Relaxed surfaces of ScBr3 (P63/mcm)

Miller indices refer to the conventional cell with roughly a = 6.5 Å, c = 6.6 Å. A slab's termination, or an adsorbate's site, needn't be the most stable one. Unless it was free, the lattice is the bulk crystal's, which may come from another functional.

A (10-10) slab (18 Br and 6 Sc atoms), relaxed in r2SCAN+rVV10:
24
Lattice="6.6151 0 0 0 6.599 0 0 0 29.9216" pbc="T T F"
Br 4.961 2.269 7.438
Br 1.654 4.33 7.438
Br 1.654 1.227 9.235
Sc 0 3.299 9.235
Sc 3.308 3.299 9.235
Br 4.961 5.372 9.235
Br 4.961 2.265 11.033
Br 1.654 4.334 11.033
Br 1.654 1.036 13.164
Br 4.961 5.563 13.164
Sc 0 0 14.961
Sc 3.308 0 14.961
Br 4.961 2.074 14.961
Br 1.654 4.525 14.961
Br 1.654 1.036 16.757
Br 4.961 5.563 16.757
Br 4.961 2.265 18.888
Br 1.654 4.334 18.888
Br 1.654 1.227 20.687
Sc 0 3.299 20.687
Sc 3.308 3.299 20.687
Br 4.961 5.372 20.687
Br 4.961 2.269 22.484
Br 1.654 4.33 22.484

A (21-30) slab (30 Br and 10 Sc atoms), relaxed in r2SCAN+rVV10:
40
Lattice="6.6151 0 0 0 17.4592 0 0 0 27.6129" pbc="T T F"
Br 4.961 0.851 7.442
Br 1.654 2.808 8.115
Br 1.654 16.745 8.795
Sc 0.001 1.244 9.474
Sc 3.307 1.244 9.474
Br 4.961 7.101 9.604
Br 4.961 3.203 10.152
Br 1.654 9.049 10.279
Br 4.961 17.137 10.833
Br 1.654 5.527 10.959
Br 1.654 1.637 11.512
Sc 0 7.486 11.639
Sc 3.307 7.486 11.639
Br 4.961 13.327 11.771
Br 4.961 9.443 12.319
Br 1.654 15.28 12.444
Br 4.961 5.919 12.999
Br 1.654 11.761 13.123
Br 1.654 7.873 13.678
Sc 0 13.718 13.806
Sc 3.308 13.718 13.806
Br 4.961 2.104 13.935
Br 4.961 15.674 14.49
Br 1.654 4.058 14.614
Br 4.961 12.156 15.169
Br 1.654 0.533 15.293
Br 1.654 14.109 15.842
Sc 0 2.491 15.974
Sc 3.308 2.491 15.974
Br 4.961 8.339 16.101
Br 4.961 4.449 16.654
Br 1.654 10.298 16.78
Br 4.961 0.928 17.334
Br 1.654 6.773 17.461
Br 1.654 2.875 18.009
Sc 3.308 8.733 18.139
Sc 6.614 8.733 18.139
Br 4.961 10.691 18.818
Br 4.961 7.169 19.498
Br 1.654 9.126 20.171

A (11-20) slab (24 Br and 8 Sc atoms), relaxed in r2SCAN+rVV10:
32
Lattice="6.6151 0 0 0 11.4297 0 0 0 28.946" pbc="T T F"
Br 4.961 0 7.44
Br 1.654 1.794 8.473
Br 1.654 9.636 8.473
Sc 0.001 0 9.51
Sc 3.307 0 9.51
Br 4.961 1.795 10.548
Br 4.961 9.635 10.548
Br 4.961 5.715 10.746
Br 1.654 0 11.586
Br 1.654 3.923 11.78
Br 1.654 7.507 11.78
Sc -0.001 5.715 12.819
Sc 3.308 5.715 12.819
Br 4.961 3.92 13.859
Br 4.961 7.51 13.859
Br 4.961 0 14.052
Br 1.654 5.715 14.894
Br 1.654 1.795 15.087
Br 1.654 9.635 15.087
Sc 0.001 0 16.126
Sc 3.307 0 16.126
Br 4.961 1.792 17.166
Br 4.961 9.637 17.166
Br 4.961 5.715 17.36
Br 1.654 0 18.2
Br 1.654 3.92 18.398
Br 1.654 7.51 18.398
Sc 3.308 5.715 19.436
Sc 6.614 5.715 19.436
Br 4.961 3.921 20.473
Br 4.961 7.509 20.473
Br 1.654 5.715 21.505
